Relaxed structures from a DFT study of interstitial H near the interface of SiO2 on the polar faces of 4H-SiC

They can include metastable forms and reference structures, such as a clean host or a free molecule. Learned potentials proposed many of the starting structures, and made any amorphous part.

A periodic cell (C182H17O126Si240, charge +1), relaxed in HSE06:
565
Lattice="10.6704 11.089 0 -11.524 11.089 0 -0.8096 0.6209 25.9901" pbc="T T T"
C 4.055 4.629 0.519
C 3.627 15.72 0.511
C 3.155 7.611 0.65
C 2.737 18.71 0.635
C -4.948 6.859 0.712
C 6.148 6.859 0.71
C -2.831 9.031 0.713
C 8.267 9.028 0.707
C -3.566 12.134 0.744
C 7.533 12.133 0.743
C -6.591 12.719 0.657
C 4.504 12.718 0.651
C 0.537 16.387 0.73
C 1.888 2.377 0.766
C -1.084 3.057 0.785
C 0.982 5.314 0.78
C -1.921 6.063 0.823
C 0.175 8.289 0.815
C -5.796 9.814 0.791
C 5.297 9.812 0.783
C 2.314 10.549 0.759
C -8.782 10.557 0.769
C -0.68 11.201 0.777
C 10.421 11.2 0.773
C 1.457 13.465 0.765
C -1.515 14.139 0.801
C -4.495 14.976 0.789
C 6.6 14.975 0.786
C -2.344 17.156 0.812
C -0.248 19.376 0.813
Si 2.783 5.848 1.23
Si -7.894 13.976 1.25
Si 3.196 13.984 1.24
Si 2.319 16.938 1.18
Si -6.229 8.084 1.342
Si 4.878 8.084 1.346
Si -4.071 10.328 1.286
Si 7.029 10.321 1.281
Si -5.784 16.215 1.309
Si 5.3 16.215 1.304
Si 0.605 3.558 1.393
Si -2.373 4.313 1.405
Si -3.259 7.327 1.36
Si 1.886 8.821 1.363
Si -1.128 9.506 1.392
Si -7.066 11.039 1.373
Si 4.029 11.041 1.367
Si -10.066 11.741 1.392
Si 1.028 11.748 1.386
Si -4.93 13.262 1.366
Si 6.162 13.261 1.361
Si 0.177 14.666 1.394
Si -2.789 15.408 1.401
Si -0.657 17.671 1.446
Si -3.673 18.408 1.358
Si 1.464 19.903 1.354
Si -1.547 20.584 1.386
Si -0.246 6.601 1.465
Si 9.203 12.446 1.509
Si -1.897 12.456 1.511
C 2.751 5.841 3.147
C 2.32 16.93 3.129
C -3.226 7.318 3.238
C -6.224 8.071 3.222
C 4.873 8.071 3.223
C 1.9 8.803 3.241
C -4.067 10.312 3.199
C 7.03 10.312 3.194
C -7.065 11.034 3.248
C 4.03 11.033 3.243
C -4.933 13.239 3.246
C 6.163 13.238 3.242
C -7.906 13.985 3.17
C 3.191 13.985 3.165
C -5.799 16.199 3.204
C 5.296 16.198 3.2
C -3.653 18.407 3.237
C 1.475 19.893 3.238
C 0.618 3.616 3.259
C -2.366 4.355 3.268
C -0.227 6.572 3.301
C -1.103 9.521 3.267
C -10.058 11.757 3.266
C 1.039 11.754 3.263
C -1.925 12.476 3.342
C 9.173 12.479 3.336
C 0.19 14.695 3.269
C -2.791 15.445 3.27
C -0.652 17.659 3.296
C -1.528 20.609 3.263
Si 2.342 4.12 3.835
Si 4.454 6.342 3.84
Si -4.512 8.572 3.842
Si 6.59 8.571 3.842
Si 4.877 14.474 3.849
Si 1.911 15.213 3.826
Si 4.016 17.429 3.829
Si 0.208 1.894 3.925
Si -0.659 4.843 3.901
Si -3.668 5.594 3.861
Si 1.493 7.075 3.867
Si -1.525 7.808 3.9
Si -7.495 9.305 3.872
Si 3.604 9.308 3.873
Si 0.613 10.028 3.889
Si 8.723 10.748 3.904
Si -2.377 10.752 3.908
Si -5.357 11.517 3.87
Si 5.739 11.516 3.866
Si -8.341 12.264 3.865
Si 2.754 12.267 3.861
Si -0.219 12.983 3.927
Si -3.228 13.722 3.899
Si 7.865 13.719 3.897
Si -6.215 14.474 3.853
Si -1.081 15.931 3.898
Si -4.087 16.683 3.862
Si 1.067 18.159 3.857
Si -1.945 18.891 3.894
Si 0.188 21.112 3.886
C 2.341 4.124 5.737
C -3.658 5.595 5.747
C 4.452 6.343 5.734
C -4.51 8.565 5.737
C 6.587 8.566 5.736
C -6.214 14.469 5.748
C 4.883 14.469 5.744
C 1.915 15.213 5.734
C -4.084 16.685 5.748
C 4.024 17.432 5.729
C 1.065 18.162 5.748
C 0.199 1.899 5.794
C -0.656 4.848 5.772
C 1.491 7.072 5.752
C -1.516 7.807 5.775
C -7.493 9.304 5.762
C 3.605 9.303 5.762
C 0.618 10.029 5.777
C -2.376 10.754 5.783
C 8.721 10.755 5.779
C -5.357 11.505 5.758
C 5.74 11.505 5.754
C -8.342 12.261 5.762
C 2.755 12.261 5.76
C -0.228 12.985 5.797
C -3.23 13.721 5.774
C 7.867 13.72 5.772
C -1.083 15.937 5.772
C -1.942 18.896 5.771
C 0.192 21.118 5.776
Si 0.638 3.628 6.386
Si -2.373 4.36 6.376
Si 2.761 5.843 6.388
Si -0.219 6.578 6.376
Si -3.237 7.327 6.366
Si -6.216 8.066 6.373
Si 4.883 8.068 6.376
Si 1.905 8.799 6.395
Si -1.09 9.532 6.404
Si -4.085 10.277 6.4
Si 7.013 10.278 6.398
Si -7.062 11.025 6.395
Si 4.034 11.026 6.393
Si -10.044 11.756 6.406
Si 1.053 11.758 6.407
Si -1.947 12.484 6.389
Si 9.15 12.484 6.387
Si -4.94 13.225 6.382
Si 6.155 13.225 6.38
Si -7.912 13.979 6.392
Si 3.183 13.981 6.389
Si 0.212 14.717 6.383
Si -2.797 15.449 6.376
Si -5.795 16.199 6.366
Si 5.299 16.199 6.362
Si 2.334 16.932 6.385
Si -0.644 17.666 6.373
Si -3.661 18.416 6.365
Si 1.479 19.886 6.392
Si -1.516 20.62 6.401
C -2.367 4.358 8.249
C -0.212 6.582 8.246
C -3.237 7.333 8.237
C -2.794 15.447 8.25
C -5.799 16.202 8.244
C 5.298 16.202 8.242
C -0.639 17.672 8.245
C -3.663 18.423 8.236
C 0.644 3.629 8.258
C 2.759 5.842 8.28
C -6.212 8.065 8.265
C 4.886 8.065 8.265
C -9.191 8.798 8.278
C 1.906 8.798 8.28
C -1.087 9.536 8.283
C -4.084 10.28 8.288
C 7.013 10.281 8.285
C -7.063 11.022 8.287
C 4.034 11.022 8.286
C -10.046 11.76 8.291
C 1.052 11.76 8.292
C -1.948 12.48 8.258
C 9.15 12.481 8.255
C -4.944 13.216 8.26
C 6.153 13.215 8.258
C -7.911 13.975 8.286
C 3.186 13.975 8.284
C 0.218 14.718 8.257
C 2.332 16.931 8.279
C -1.514 20.625 8.281
Si -1.057 3.106 8.849
Si -1.936 6.116 8.825
Si -1.483 14.195 8.85
Si -4.532 14.947 8.837
Si 6.563 14.947 8.835
Si -2.361 17.205 8.825
Si 1.052 5.347 8.913
Si -4.934 6.832 8.889
Si -7.909 7.566 8.917
Si 3.189 7.567 8.918
Si 0.198 8.302 8.903
Si -2.802 9.047 8.905
Si -5.789 9.784 8.923
Si 5.308 9.785 8.923
Si -8.766 10.523 8.916
Si 2.332 10.524 8.917
Si -11.762 11.267 8.908
Si -0.664 11.267 8.91
Si -3.65 12.007 8.918
Si 7.447 12.008 8.916
Si -6.642 12.741 8.942
Si 4.455 12.742 8.941
Si -9.614 13.49 8.926
Si 1.483 13.491 8.925
Si -7.49 15.697 8.92
Si 3.606 15.698 8.917
Si 0.626 16.436 8.911
Si -5.36 17.921 8.89
Si -0.229 19.39 8.902
Si -3.228 20.136 8.903
C -1.044 3.093 10.706
C -1.934 6.121 10.67
C -1.47 14.182 10.707
C -4.541 14.937 10.684
C 6.556 14.937 10.682
C -2.361 17.21 10.67
C 1.052 5.342 10.818
C -4.931 6.831 10.782
C -7.903 7.568 10.819
C 3.193 7.568 10.819
C 0.195 8.295 10.79
C -2.801 9.045 10.796
C -5.788 9.784 10.824
C 5.309 9.784 10.823
C -8.769 10.524 10.802
C 2.328 10.525 10.802
C -11.765 11.275 10.796
C -0.668 11.275 10.797
C -3.645 12.012 10.824
C 7.452 12.012 10.822
C -9.616 13.499 10.828
C 1.482 13.499 10.828
C -7.485 15.698 10.822
C 3.612 15.698 10.82
C 0.626 16.432 10.817
C -5.358 17.92 10.783
C -0.232 19.384 10.788
C -3.228 20.135 10.794
C -6.644 12.74 10.867
C 4.453 12.74 10.866
Si -2.365 4.354 11.089
Si -2.791 15.444 11.09
Si -5.326 5.093 11.386
Si -0.258 6.561 11.396
Si -3.215 7.299 11.387
Si -9.2 8.799 11.417
Si 1.897 8.8 11.418
Si -1.083 9.543 11.394
Si -4.077 10.28 11.439
Si 7.02 10.281 11.438
Si -10.052 11.765 11.406
Si 1.045 11.765 11.406
Si -4.918 13.254 11.45
Si 6.179 13.254 11.449
Si -5.752 16.182 11.387
Si -0.684 17.65 11.395
Si -3.641 18.388 11.386
Si -1.51 20.632 11.393
Si -1.51 1.426 11.452
Si 0.604 3.622 11.456
Si 2.765 5.844 11.453
Si -6.196 8.061 11.463
Si 4.902 8.061 11.463
Si -7.075 10.998 11.48
Si 4.022 10.999 11.479
Si -1.937 12.516 11.453
Si -7.923 13.991 11.5
Si 3.175 13.991 11.499
Si 0.177 14.711 11.456
Si 2.338 16.933 11.452
C -2.357 4.338 12.811
C -2.784 15.427 12.812
C -5.278 5.081 13.263
C -0.285 6.531 13.294
C -3.195 7.268 13.28
C -9.218 8.795 13.29
C 1.879 8.796 13.29
C -1.08 9.558 13.261
C -4.076 10.28 13.325
C 7.02 10.28 13.324
C -10.048 11.766 13.261
C 1.05 11.768 13.262
C -5.706 16.17 13.264
C -0.711 17.62 13.293
C -3.623 18.357 13.278
C -1.507 20.646 13.26
C -1.514 1.452 13.425
C 0.564 3.626 13.407
C 2.785 5.859 13.355
C -6.176 8.055 13.402
C 4.92 8.055 13.402
C -7.077 10.98 13.401
C 4.02 10.98 13.4
C -1.941 12.542 13.426
C -4.902 13.267 13.379
C 6.195 13.267 13.378
C 0.138 14.716 13.406
C 2.359 16.948 13.354
C -7.942 14.011 13.459
C 3.157 14.012 13.458
Si -0.904 4.792 13.84
Si -3.458 5.436 13.786
Si -1.501 7.814 13.843
Si -1.33 15.882 13.841
Si -3.885 16.525 13.787
Si -1.928 18.903 13.841
Si -2.741 2.881 13.869
Si -6.541 6.298 13.917
Si 4.556 6.298 13.917
Si 1.421 7.071 13.891
Si -10.479 10.045 13.879
Si 0.619 10.047 13.88
Si -2.367 10.776 13.925
Si 8.73 10.775 13.924
Si -3.168 13.971 13.87
Si 0.995 18.16 13.891
Si 0.224 1.872 13.989
Si 2.246 4.197 14.038
Si -4.432 8.526 13.958
Si 6.665 8.526 13.956
Si -7.541 9.215 14.031
Si 3.556 9.216 14.03
Si -5.353 11.519 13.962
Si 5.743 11.519 13.963
Si -8.363 12.236 13.958
Si 2.735 12.238 13.957
Si -0.202 12.963 13.989
Si -6.175 14.504 13.956
Si 4.923 14.504 13.956
Si 1.82 15.286 14.038
C -2.377 4.406 15.127
C -2.804 15.496 15.128
H 1.262 7.142 15.339
H 0.836 18.23 15.339
O -6.302 6.162 15.545
O 4.792 6.162 15.546
O -1.556 7.944 15.473
O -10.426 10.212 15.523
O 0.672 10.216 15.525
O -1.984 19.032 15.47
O 0.425 1.655 15.649
O -4.101 8.563 15.588
O 6.993 8.562 15.585
O -7.767 8.938 15.648
O 3.327 8.94 15.648
O -2.359 10.514 15.555
O 8.736 10.513 15.554
O -5.456 11.533 15.579
O 5.636 11.536 15.579
O -8.573 12.117 15.588
O 2.527 12.12 15.586
O 0 12.748 15.649
O -6.012 14.719 15.586
O 5.088 14.719 15.586
O 1.99 4.488 15.655
O 1.569 15.575 15.655
Si -2.606 9.005 16.12
Si -3.035 20.092 16.119
H -2.395 4.447 16.212
Si -9.996 11.63 16.212
Si 1.103 11.637 16.21
H -2.821 15.537 16.212
Si -6.339 16.003 16.512
Si 4.759 16.004 16.512
H -0.701 1.76 17.078
Si 2.401 5.141 17.086
O 2.442 6.755 17.087
Si -8.015 8.246 17.108
Si 3.074 8.251 17.107
Si -5.301 11.841 17.141
Si 5.789 11.844 17.142
H -1.124 12.853 17.089
Si 1.976 16.226 17.089
O 2.021 17.84 17.086
O -4.072 12.866 17.324
O 7.022 12.868 17.322
O -7.646 15.663 17.399
O 3.455 15.661 17.4
O -4.827 5.28 17.648
O -5.256 16.366 17.648
O -2.34 8.952 17.69
O -6.634 12.555 17.738
O 4.459 12.56 17.742
O -2.773 20.036 17.686
O -6.557 8.189 17.792
O 4.524 8.199 17.803
O -9.877 11.491 17.813
O 1.227 11.501 17.812
O -1.078 1.556 17.944
O -5.029 10.412 17.864
O 6.06 10.415 17.865
O -1.505 12.638 17.95
O -9.009 9.097 18.06
O 2.073 9.1 18.058
O 1.511 4.598 18.326
O 1.083 15.682 18.324
Si -2.915 13.249 18.383
Si 8.18 13.25 18.377
O -2.381 3.784 18.508
O -2.809 14.87 18.511
Si -5.52 9.075 18.639
Si 5.575 9.077 18.641
O -2.148 6.487 18.708
O -2.578 17.573 18.71
Si -2.703 7.995 18.932
Si -9.619 10.319 18.928
Si 1.487 10.332 18.926
Si -3.138 19.079 18.93
O -4.748 19.164 19.037
O -4.31 8.088 19.055
Si -6.969 13.307 19.134
Si 4.125 13.315 19.139
Si -5.226 5.045 19.241
Si -5.65 16.13 19.241
O -8.534 13.691 19.267
O 2.565 13.7 19.281
O -6.05 14.58 19.414
O 5.053 14.582 19.415
Si -2.41 5.079 19.475
Si -2.833 16.166 19.483
Si 1.892 3.709 19.635
Si 1.459 14.807 19.648
H -6.272 5.946 19.715
O 0.081 10.037 19.66
H -6.698 17.03 19.713
O -0.355 21.104 19.651
O -3.347 12.551 19.78
O 7.752 12.559 19.777
O -6.238 9.559 19.988
O 4.875 9.564 20.001
O -3.881 5.237 20.127
O -4.309 16.32 20.128
O 0.535 3.019 20.187
O -8.589 10.665 20.152
O 2.52 10.664 20.15
O 0.104 14.104 20.187
O -2.021 8.588 20.264
O -6.564 12.256 20.281
O 4.54 12.261 20.282
O -2.482 19.691 20.259
O -1.319 4.862 20.646
O -1.744 15.943 20.648
Si -7.043 10.77 20.662
Si 4.066 10.776 20.666
Si -1.001 9.71 20.802
Si -1.432 20.779 20.808
O 2.452 4.648 20.872
O 2.008 15.755 20.874
Si -0.517 3.604 21.276
O -1.852 10.978 21.317
O 9.256 10.985 21.306
Si -2.851 12.261 21.279
Si 8.254 12.256 21.271
Si -0.939 14.693 21.289
O -1.551 2.467 21.734
O 1.082 6.7 21.749
O -1.976 13.55 21.736
O 0.623 17.792 21.762
O -0.216 9.032 22.074
O -0.672 20.106 22.071
Si 1.672 5.232 22.16
O -6.583 10.687 22.215
O 4.513 10.7 22.225
O -4.172 12.028 22.209
O 6.934 12.03 22.205
Si 1.227 16.342 22.171
O 0.407 4.239 22.479
O -0.011 15.311 22.486
Si 0.197 7.637 22.706
Si -0.236 18.727 22.761
Si -5.476 11.531 23.057
Si 5.632 11.541 23.059
O -1.123 6.786 23.188
O -1.555 17.883 23.222
O 2.505 5.487 23.532
O 2.106 16.602 23.508
O -6.3 12.661 23.84
O 4.826 12.684 23.841
O 0.712 19.014 24.049
O -2.236 4.437 24.109
O 1.096 7.776 24.105
O -2.706 15.558 24.131
O -7.42 14.783 24.237
O 3.649 14.78 24.235
O -1.333 2.023 24.331
O -6.021 5.983 24.331
O -7.168 8.174 24.283
O -4.421 8.24 24.311
O 3.905 8.163 24.288
O 2.257 10.034 24.3
O -4.943 10.648 24.291
O 6.164 10.658 24.293
O -11.096 11.241 24.35
O -0.022 11.27 24.346
O -1.788 13.126 24.336
O -6.46 17.081 24.319
O -4.87 19.34 24.297
Si -1.605 5.887 24.415
O -8.71 10.114 24.352
O -2.395 10.375 24.361
O 2.236 12.607 24.362
O -8.899 12.668 24.384
O -2.817 21.461 24.354
Si -1.939 16.971 24.489
Si -7.844 16.255 24.622
Si 3.241 16.262 24.613
H 0.539 6.53 24.823
Si -5.789 7.509 24.837
Si 5.308 7.51 24.837
Si 2.421 8.524 24.801
Si -8.663 8.558 24.776
Si -3.798 9.68 24.85
Si 7.306 9.675 24.844
Si -7.444 13.285 24.762
Si 3.659 13.283 24.756
Si -9.596 11.315 24.918
Si 1.478 11.299 24.908
Si -1.486 11.639 24.907
Si 9.635 11.614 24.902
Si -2.3 3.09 25.071
Si -2.741 14.218 25.07
O -0.048 5.828 25.264
O -0.533 16.756 25.311
O -2.552 6.742 25.371
O -4.088 13.235 25.361
O 7.022 13.223 25.355
O -2.975 17.861 25.371
H 1.008 2.988 25.661
H -0.668 8.885 25.711
H -6.635 10.447 25.689
H 4.465 10.442 25.68
H 0.564 14.097 25.66
H -5.274 15.584 25.686
H 5.815 15.583 25.682
H -1.075 19.949 25.709
